Relaxed surfaces of Hf4S (P2/c)

Miller indices refer to the conventional cell with roughly a = 5.5 Å, b = 6.6 Å, c = 5.8 Å, beta = 90.1°. A slab's termination, or an adsorbate's site, needn't be the most stable one. Unless it was free, the lattice is the bulk crystal's, which may come from another functional.

A (121) slab (40 Hf and 10 S atoms), relaxed in r2SCAN:
50
Lattice="7.9986 0 0 -0.341 10.3578 0 0 0 25.6019" pbc="T T F"
S 0.824 2.638 7.201
S 6.574 5.348 7.187
Hf 0.373 0.171 7.688
Hf 6.304 2.844 7.707
Hf 2.102 8.033 7.7
Hf 4.087 5.494 7.765
Hf 4.984 10.28 7.894
Hf 3.252 2.534 7.95
Hf 0.981 5.097 8.133
Hf 6.966 7.66 8.17
Hf 6.28 5.036 9.984
Hf 4.183 7.539 10.011
Hf 0.301 2.439 10.056
Hf 2.027 10.111 10.062
S 2.779 2.237 10.337
Hf 1.083 7.2 10.331
S 4.517 10.022 10.279
Hf 7.013 9.858 10.413
Hf 5.295 2.144 10.535
Hf 3.158 4.707 10.528
Hf 0.326 4.469 12.575
Hf 6.202 7.073 12.57
Hf 4.126 9.702 12.714
Hf 2.366 1.949 12.753
Hf 5.291 4.186 12.849
S 0.69 6.94 12.75
Hf 3.19 6.791 12.888
S 6.626 9.552 12.852
Hf 7.332 1.666 13.027
Hf 1.115 9.419 13.032
Hf 4.5 1.428 15.074
Hf 2.363 3.991 15.067
Hf 0.304 6.634 15.189
S 4.879 3.898 15.264
S 2.8 6.471 15.323
Hf 6.234 9.293 15.271
Hf 7.357 3.696 15.546
Hf 5.29 6.382 15.539
Hf 1.378 1.099 15.618
Hf 3.133 8.953 15.591
Hf 0.351 8.833 17.432
Hf 6.677 1.038 17.469
Hf 4.406 3.601 17.652
Hf 2.332 6.213 17.708
Hf 3.57 0.64 17.837
Hf 1.354 3.291 17.895
Hf 7.284 5.964 17.914
Hf 5.215 8.46 17.902
S 1.084 0.786 18.414
S 6.834 3.497 18.401

A (10-2) slab (40 Hf and 10 S atoms), relaxed in r2SCAN:
50
Lattice="6.6136 0 0 0 12.4554 0 0 0 25.4963" pbc="T T F"
S 4.114 0.666 7.103
S 2.5 6.894 7.103
Hf 4.219 5.05 7.627
Hf 2.394 11.278 7.627
Hf 0.742 5.06 7.665
Hf 5.872 11.288 7.665
Hf 2.438 2.502 7.858
Hf 4.175 8.73 7.858
Hf 5.843 2.379 8.033
Hf 0.771 8.606 8.033
Hf 4.202 0.133 9.922
Hf 2.412 6.361 9.922
Hf 0.747 0.189 10.019
Hf 5.867 6.416 10.019
S 2.505 1.954 10.249
S 4.109 8.182 10.249
Hf 4.215 3.801 10.311
Hf 2.399 10.028 10.311
Hf 0.766 3.768 10.412
Hf 5.847 9.996 10.412
Hf 5.876 1.519 12.586
Hf 0.738 7.747 12.586
Hf 2.437 1.456 12.669
S 4.145 3.323 12.748
Hf 4.177 7.684 12.669
S 2.468 9.551 12.748
Hf 2.437 5.19 12.827
Hf 4.177 11.418 12.827
Hf 5.876 5.127 12.911
Hf 0.738 11.355 12.911
Hf 0.766 2.878 15.085
Hf 5.847 9.106 15.085
Hf 4.215 2.846 15.185
S 2.505 4.693 15.247
Hf 2.399 9.073 15.185
S 4.109 10.92 15.247
Hf 5.867 0.23 15.477
Hf 0.747 6.458 15.477
Hf 2.412 0.286 15.574
Hf 4.202 6.513 15.574
Hf 5.843 4.268 17.463
Hf 0.771 10.496 17.463
Hf 2.438 4.144 17.639
Hf 4.175 10.372 17.639
Hf 0.742 1.587 17.832
Hf 5.872 7.814 17.832
Hf 4.219 1.597 17.869
Hf 2.394 7.824 17.869
S 4.114 5.981 18.393
S 2.5 12.208 18.393

A (100) slab (24 Hf and 6 S atoms), relaxed in r2SCAN:
30
Lattice="5.7683 0 0 0 6.6136 0 0 0 31.5803" pbc="T T F"
S 1.413 2.532 7.457
Hf 2.41 0.811 9.033
Hf 5.252 2.475 9.065
Hf 2.443 4.194 9.072
Hf 5.164 5.799 9.13
Hf 0.463 0.779 11.414
Hf 3.351 2.459 11.402
Hf 0.484 4.182 11.399
Hf 3.318 5.884 11.491
S 1.422 2.468 13.021
S 4.319 4.155 13.015
Hf 2.371 0.747 14.568
Hf 5.254 2.429 14.617
Hf 2.379 4.189 14.617
Hf 5.263 5.873 14.573
Hf 0.464 0.741 17.008
Hf 3.348 2.425 16.963
Hf 0.473 4.185 16.963
Hf 3.356 5.866 17.012
S 1.408 2.459 18.565
S 4.305 4.146 18.559
Hf 2.409 0.73 20.089
Hf 5.243 2.431 20.181
Hf 2.376 4.155 20.178
Hf 5.264 5.835 20.167
Hf 0.563 0.814 22.451
Hf 3.284 2.419 22.508
Hf 0.475 4.138 22.516
Hf 3.317 5.803 22.547
S 4.314 4.081 24.123

A (111) slab (32 Hf and 8 S atoms), relaxed in r2SCAN:
40
Lattice="7.9986 0 0 3.8288 7.7218 0 0 0 28.101" pbc="T T F"
Hf 2.354 0.864 7.782
S 10.668 5.966 8.01
Hf 7.299 0.691 8.39
Hf 8.195 6.375 8.506
S 4.994 3.546 8.949
Hf 5.063 6.107 9.018
Hf 2.456 3.703 9.255
Hf 7.42 3.664 9.63
Hf 4.532 1.255 9.982
Hf 1.362 1.058 10.466
Hf 10.373 6.598 10.735
Hf 7.292 6.499 11.371
Hf 4.472 4.205 11.642
S 6.943 4.096 11.999
Hf 9.463 4.023 12.169
Hf 6.541 1.675 12.542
S 1.033 1.618 12.844
Hf 3.56 1.53 12.855
Hf 4.476 6.925 13.396
Hf 9.446 6.728 13.72
Hf 6.551 4.601 14.38
Hf 3.523 4.404 14.704
Hf 8.609 2.077 15.246
S 3.137 1.989 15.257
Hf 5.627 1.932 15.559
Hf 6.534 7.306 15.932
S 9.054 7.233 16.102
Hf 11.525 7.124 16.459
Hf 8.705 4.83 16.73
Hf 5.624 4.731 17.366
Hf 2.807 2.549 17.635
Hf 7.637 2.352 18.119
Hf 8.577 7.665 18.471
Hf 5.542 7.626 18.846
Hf 2.936 5.222 19.083
S 7.174 0.061 19.152
Hf 7.802 4.955 19.595
Hf 4.869 2.916 19.711
S 5.329 5.363 20.091
Hf 1.816 2.744 20.319

A (12-1) slab (40 Hf and 10 S atoms), relaxed in r2SCAN:
50
Lattice="7.9787 0 0 0.3419 10.3731 0 0 0 27.7253" pbc="T T F"
S 7.463 9.694 7.253
Hf 7.336 1.384 8.59
Hf 1.15 4.43 8.586
Hf 3.537 6.924 8.653
Hf 5.627 9.159 8.797
Hf 5.07 3.624 9.05
Hf 2.757 0.715 9.083
Hf 0.954 8.727 9.227
Hf 6.811 6.232 9.296
S 3.152 4.895 9.924
S 1.107 2.384 9.96
Hf 5.195 1.13 10.864
Hf 3.461 8.832 11.004
Hf 7.26 3.781 11.057
Hf 1.414 6.316 11.109
Hf 0.736 0.446 11.537
Hf 6.936 8.189 11.539
Hf 2.823 3.103 11.637
Hf 4.821 5.706 11.621
S 6.913 1.856 12.629
S 5.207 9.68 12.623
Hf 7.248 5.794 13.503
Hf 1.308 8.456 13.467
Hf 3.056 0.756 13.573
Hf 5.186 3.33 13.657
Hf 2.793 5.104 14.069
Hf 0.731 2.639 14.222
Hf 4.923 7.677 14.152
Hf 7.013 10.351 14.258
S 1.066 6.577 15.096
S 3.113 9.126 15.102
Hf 3.158 2.728 16.104
Hf 5.156 5.33 16.089
Hf 1.043 0.244 16.186
Hf 7.243 7.988 16.188
Hf 6.565 2.117 16.616
Hf 0.719 4.653 16.668
Hf 4.86 9.975 16.721
Hf 2.783 7.303 16.862
S 4.827 3.538 17.802
S 6.872 6.049 17.765
Hf 1.168 2.202 18.429
Hf 7.367 10.079 18.499
Hf 5.221 7.718 18.643
Hf 2.909 4.809 18.675
Hf 2.694 9.647 18.928
Hf 4.441 1.509 19.073
Hf 6.829 4.003 19.139
Hf 0.643 7.049 19.135
S 0.858 9.112 20.473

A (22-1) slab (48 Hf and 12 S atoms), relaxed in r2SCAN:
60
Lattice="8.6189 0 0 3.5255 12.2837 0 0 0 25.4886" pbc="T T F"
S 1.549 2.993 7.415
S 8.863 6.381 7.429
Hf 7.821 1.986 7.669
Hf 6.448 5.596 7.697
Hf 10.414 11.182 7.801
Hf 5.42 8.634 7.856
Hf 4.538 11.836 7.918
Hf 4.912 1.303 8.289
Hf 2.62 6.99 8.325
Hf 3.624 4.194 8.395
Hf 9.22 4.629 9.344
Hf 7.892 7.74 9.437
S 10.099 8.931 9.401
Hf 6.641 10.919 9.598
Hf 2.074 1.77 9.691
S 9.028 11.764 9.797
Hf 6.336 3.568 9.888
Hf 7.824 0.525 10.139
Hf 5.018 6.69 10.058
Hf 3.819 9.66 10.054
Hf 3.056 4.186 11.452
Hf 10.581 7.139 11.453
Hf 4.441 0.951 11.557
Hf 9.291 10.072 11.629
S 6.704 1.99 11.822
S 5.436 4.973 11.823
Hf 6.442 8.96 11.825
Hf 7.815 5.872 11.882
Hf 5.081 12.066 11.936
Hf 9.012 2.875 12.098
Hf 3.133 9.409 13.391
Hf 7.064 0.218 13.552
Hf 4.33 6.412 13.607
Hf 5.702 3.323 13.664
S 6.709 7.311 13.666
S 5.441 10.294 13.666
Hf 2.853 2.212 13.86
Hf 7.703 11.333 13.932
Hf 1.563 5.144 14.035
Hf 9.089 8.098 14.036
Hf 4.321 11.759 15.349
Hf 8.325 2.623 15.434
Hf 7.127 5.594 15.43
Hf 5.808 8.715 15.6
S 3.116 0.52 15.692
Hf 10.07 10.513 15.798
Hf 5.504 1.364 15.89
S 2.045 3.353 16.088
Hf 4.253 4.544 16.052
Hf 2.925 7.655 16.145
Hf 8.52 8.089 17.093
Hf 9.524 5.294 17.164
Hf 7.232 10.981 17.2
Hf 7.606 0.448 17.571
Hf 6.724 3.65 17.632
Hf 1.73 1.102 17.688
Hf 5.696 6.688 17.792
Hf 4.324 10.298 17.82
S 3.282 5.903 18.059
S 10.595 9.291 18.074

A (12-2) slab (48 Hf and 12 S atoms), relaxed in r2SCAN:
60
Lattice="8.7757 0 0 -3.7734 11.87 0 0 0 26.4419" pbc="T T F"
S -1.402 5.627 7.135
Hf 1.841 3.032 7.805
Hf 4.6 9.075 7.828
Hf 8.157 0.177 8.146
Hf 0.788 6.322 8.068
S 3.024 5.198 8.252
Hf 1.626 9.42 8.58
Hf -0.882 3.631 8.736
Hf 3.999 1.249 8.917
Hf 6.453 6.971 9.031
S 2.224 11.666 9.374
Hf -1.781 9.978 9.5
Hf 4.753 4.032 9.708
Hf 3.372 7.277 9.722
Hf 0.829 1.515 10.089
Hf 1.577 4.447 10.491
Hf 4.081 10.314 10.58
S 2.797 0.135 10.733
Hf 0.237 7.822 10.686
Hf 6.569 1.754 10.865
Hf 7.131 4.789 11.49
Hf 1.032 10.768 11.541
S 2.17 6.554 11.761
Hf 5.849 8.2 11.785
Hf 3.512 2.342 11.861
Hf -2.29 11.083 12.634
Hf 4.087 5.236 12.656
S -0.97 6.919 12.691
Hf 0.275 2.767 12.783
Hf 2.837 8.63 12.922
Hf 3.367 11.552 13.52
Hf 0.926 5.545 13.658
S 2.172 1.393 13.751
Hf 5.89 3.076 13.786
Hf -0.282 9.098 13.807
Hf 6.465 5.969 14.581
Hf 4.128 0.111 14.657
S 7.807 1.757 14.681
Hf 5.172 9.413 14.901
Hf 2.846 3.523 14.952
Hf 3.408 6.558 15.577
S -1.595 8.177 15.709
Hf 0.965 0.49 15.756
Hf 2.123 9.868 15.862
Hf -0.376 3.864 15.951
Hf 0.373 6.797 16.353
Hf 6.606 1.035 16.719
Hf 5.225 4.28 16.734
Hf -0.791 10.204 16.942
S 3.981 8.516 17.068
Hf 3.524 1.34 17.411
Hf 5.979 7.063 17.524
Hf 2.084 4.681 17.706
Hf 4.578 10.762 17.862
S 6.954 3.113 18.19
Hf 1.821 8.135 18.296
Hf 0.413 1.99 18.374
Hf -0.64 5.28 18.637
Hf 1.604 11.107 18.614
S 2.603 2.684 19.307

A (112) slab (40 Hf and 10 S atoms), relaxed in r2SCAN with the first 18 atoms held:
50
Lattice="8.6189 0 0 1.5217 10.2666 0 0 0 26.3537" pbc="T T F"
Hf 7.063 0.862 11.102
Hf 3.078 9.404 11.122
S 3.176 3.009 11.413
Hf 4.65 6.781 11.635
Hf 7.951 5.134 11.705
Hf 4.235 0.937 12.341
Hf 0.84 2.572 12.266
Hf 7.265 8.641 12.901
Hf 1.946 6.993 12.971
S 1.899 0.499 13.194
Hf 6.631 2.646 13.505
Hf 3.519 4.371 13.484
S 8.251 6.518 13.795
Hf 8.204 0.023 14.018
Hf 4.407 8.642 14.088
Hf 5.915 6.08 14.648
Hf 0.691 4.445 14.724
Hf 2.199 1.883 15.284
Hf 1.035 6.01 7.778
S 1.786 3.647 7.968
Hf 4.115 4.573 8.119
Hf 5.831 1.871 8.329
Hf 0.35 0.075 8.638
S 8.071 9.774 8.65
Hf 6.821 5.758 8.866
Hf 3.383 7.427 8.901
Hf 2.994 1.837 9.302
Hf 8.313 3.169 9.383
Hf 5.89 9.38 9.846
Hf 9.244 7.895 10.046
Hf 2.135 5.072 10.448
Hf 5.503 3.617 10.674
S 6.927 7.303 10.794
Hf 5.518 0.203 15.33
S 7.012 3.964 15.586
Hf 8.549 7.734 15.901
Hf 3.111 6.309 15.957
Hf 4.604 3.602 16.152
S 4.711 10.12 16.304
Hf 7.849 1.813 16.51
Hf 2.313 9.36 16.839
Hf 5.732 8.016 17.095
Hf 1.962 3.864 17.614
Hf 7.122 5.374 17.581
Hf 4.473 1.421 17.85
Hf 8.21 9.665 18.078
Hf 1.25 6.817 18.395
S 3.57 7.667 18.401
Hf 4.313 5.256 18.585
S 8.801 4.689 19.286

A (010) slab (16 Hf and 4 S atoms), relaxed in r2SCAN:
20
Lattice="5.5268 0 0 -0.0144 5.7683 0 0 0 26.5578" pbc="T T F"
S -0.011 4.326 7.06
Hf 3.948 0.436 7.776
Hf 1.571 2.448 7.776
Hf 4.103 3.411 9.133
Hf 1.402 5.241 9.133
Hf 3.938 0.426 10.711
Hf 1.582 2.459 10.711
S -0.004 1.442 12.386
Hf 3.946 3.381 12.408
Hf 1.56 5.272 12.408
Hf 3.953 0.497 14.149
Hf 1.567 2.387 14.149
S -0.011 4.326 14.172
Hf 3.931 3.31 15.847
Hf 1.575 5.343 15.847
Hf 4.11 0.527 17.425
Hf 1.409 2.357 17.425
Hf 3.941 3.32 18.782
Hf 1.564 5.332 18.782
S -0.004 1.442 19.498

A (110) slab (24 Hf and 6 S atoms), relaxed in r2SCAN with the first 10 atoms held:
30
Lattice="5.7683 0 0 0.0138 8.6189 0 0 0 27.351" pbc="T T F"
Hf 2.403 5.739 11.741
Hf 3.379 2.88 12.411
Hf 5.285 7.063 12.782
Hf 0.495 4.234 13.542
S 1.442 1.897 13.661
Hf 2.401 8.2 13.732
S 4.326 3.178 14.732
Hf 3.381 5.494 14.66
Hf 5.274 0.841 14.85
Hf 0.497 6.631 15.61
Hf 2.179 0.84 7.865
Hf 3.5 7.076 8.26
Hf 5.042 1.566 8.576
S 1.576 5.375 9.068
Hf 2.5 3.096 9.598
Hf 0.621 7.664 9.565
Hf 5.374 4.357 10.525
S 4.35 6.618 10.513
Hf 3.383 0.347 10.631
Hf 0.501 1.587 11.35
Hf 2.388 2.134 15.961
Hf 3.379 7.96 16.747
Hf 5.229 3.498 16.954
Hf 2.18 4.689 17.648
Hf 0.445 0.719 17.833
S 1.484 7.049 18.126
Hf 5.1 5.985 18.584
Hf 3.333 2.112 18.796
S 4.305 8.371 19.253
Hf 0.528 3.245 19.622

A (12-1) slab (40 Hf and 10 S atoms), relaxed in r2SCAN with the first 16 atoms held:
50
Lattice="7.9787 0 0 0.3419 10.3731 0 0 0 26.827" pbc="T T F"
Hf 0.744 0.399 11.597
Hf 6.949 8.185 11.552
Hf 2.825 3.063 11.683
Hf 4.868 5.702 11.684
S 6.939 1.871 12.607
S 5.2 9.641 12.595
Hf 7.271 5.81 13.518
Hf 1.336 8.449 13.52
Hf 3.074 0.74 13.605
Hf 5.19 3.326 13.651
Hf 2.788 5.107 14.099
Hf 4.905 7.694 14.145
Hf 0.708 2.624 14.232
Hf 6.985 10.358 14.23
S 1.04 6.562 15.143
S 3.12 9.166 15.155
S 7.635 9.83 7.239
S 5.441 7.048 7.313
Hf 7.312 1.471 8.618
Hf 1.278 4.334 8.622
Hf 3.384 6.856 8.643
Hf 5.687 9.18 8.662
Hf 2.831 0.813 9.085
Hf 4.968 3.518 9.071
Hf 6.913 6.23 9.277
Hf 0.913 8.745 9.259
S 1.113 2.334 10.03
S 3.186 4.893 10.039
Hf 5.218 1.103 10.898
Hf 3.495 8.842 10.934
Hf 7.266 3.783 11.046
Hf 1.422 6.346 11.151
Hf 3.143 2.746 16.124
Hf 5.183 5.318 16.127
Hf 0.994 0.249 16.169
Hf 7.219 7.987 16.205
Hf 6.513 2.131 16.623
Hf 0.677 4.657 16.712
Hf 4.862 9.989 16.736
Hf 2.8 7.297 16.841
S 4.791 3.533 17.875
S 6.86 6.1 17.878
Hf 1.141 2.174 18.439
Hf 7.4 10.095 18.491
Hf 2.888 4.865 18.694
Hf 5.184 7.786 18.705
Hf 2.596 9.653 18.906
Hf 4.399 1.441 19.09
Hf 0.693 7.195 19.102
Hf 6.835 3.977 19.164

A (212) slab (48 Hf and 12 S atoms), relaxed in r2SCAN:
60
Lattice="7.9986 0 0 3.8288 13.8147 0 0 0 26.3014" pbc="T T F"
S 6.35 12.893 7.445
Hf 3.812 13.363 7.764
Hf 6.229 7.671 8.229
Hf 8.821 13.03 8.464
Hf 5.91 1.986 8.637
Hf 0.666 2.238 8.676
S 8.63 10.54 8.717
Hf 3.163 7.736 8.921
Hf 6.124 10.812 8.977
S 2.712 5.282 9.104
Hf 3.062 10.906 9.363
Hf 8.196 5.649 9.479
Hf 2.416 0.103 9.877
Hf 5.103 5.624 10.087
Hf 8.333 8.591 10.331
Hf 7.281 0.164 10.506
S 4.906 3.133 10.722
Hf 2.414 3.318 10.737
Hf 5.261 8.525 10.817
Hf 7.389 3.27 11.135
Hf 8.261 11.744 11.228
Hf 2.361 6.511 11.614
S 10.751 11.732 11.611
Hf 5.249 11.78 11.844
Hf 4.531 1.058 12.138
Hf 7.319 6.511 12.273
Hf 1.506 1.033 12.55
Hf 10.346 9.521 12.709
S 4.854 9.556 12.976
Hf 4.479 4.27 13.077
Hf 7.348 9.545 13.224
S 6.974 4.259 13.325
Hf 1.482 4.293 13.593
Hf 10.321 12.781 13.752
Hf 4.508 7.304 14.028
Hf 7.296 12.757 14.163
Hf 6.579 2.035 14.458
S 1.076 2.083 14.69
Hf 9.466 7.304 14.688
Hf 3.566 2.071 15.074
Hf 4.439 10.545 15.166
Hf 6.566 5.29 15.485
Hf 9.413 10.497 15.565
S 6.922 10.681 15.579
Hf 4.546 13.651 15.795
Hf 3.494 5.223 15.971
Hf 6.724 8.191 16.215
Hf 9.411 13.712 16.424
Hf 3.632 8.165 16.823
Hf 8.766 2.909 16.938
S 9.116 8.533 17.197
Hf 5.704 3.002 17.324
Hf 8.665 6.078 17.38
S 3.197 3.275 17.585
Hf 11.161 11.577 17.626
Hf 5.918 11.828 17.665
Hf 3.006 0.784 17.837
Hf 5.599 6.144 18.072
Hf 8.015 0.452 18.538
S 5.478 0.922 18.857
